Relaxed crystal structures

Sr7CdO8 (Fm-3m), relaxed in r2SCAN:
{"group": "Fm-3m", "cell": {"a": 10.206}, "sites": [["Cd", "4a", 0, 0, 0], ["Sr", "4b", 0.5, 0.5, 0.5], ["Sr", "24d", 0, 0.25, 0.25], ["O", "8c", 0.25, 0.25, 0.25], ["O", "24e", 0.248, 0, 0]]}
